Relaxed crystal structures

TeO2 (Pnma), relaxed in r2SCAN:
{"group": "Pnma", "cell": {"a": 6.252, "b": 3.316, "c": 8.076}, "sites": [["Te", "4c", 0.2732, 0.25, 0.0545], ["O", "4c", 0.3515, 0.25, 0.4428], ["O", "4c", 0.023, 0.75, 0.3749]]}

Te3O8 (C2), relaxed in r2SCAN:
{"group": "C2", "cell": {"a": 11.701, "b": 4.836, "c": 5.279, "beta": 101.55}, "sites": [["Te", "4c", 0.2475, 0.25, 0.75], ["Te", "2a", 0, 0.3434, 0], ["O", "4c", 0.196, 0.0592, 0.4255], ["O", "4c", 0.3073, 0.4426, 0.0707], ["O", "4c", 0.0996, 0.4071, 0.7227], ["O", "4c", 0.0957, 0.6084, 0.2148]]}

TeO2 (P62), relaxed in r2SCAN:
{"group": "P6_2", "cell": {"a": 6.766, "c": 4.099}, "sites": [["Te", "3b", 0.5, 0, 0], ["O", "6c", 0.4258, 0.1509, 0.3219]]}

TeO2 (P41212), relaxed in r2SCAN:
{"group": "P4_12_12", "cell": {"a": 4.533, "c": 10.225}, "sites": [["Te", "4a", 0.1297, 0.1297, 0], ["O", "8b", 0.1358, 0.505, 0.0798]]}

TeO2 (P3121), relaxed in r2SCANh:
{"group": "P3_121", "cell": {"a": 4.618, "c": 7.625}, "sites": [["Te", "3a", 0.369, 0, "1/3"], ["O", "6c", 0.7895, 0.3219, 0.4183]]}
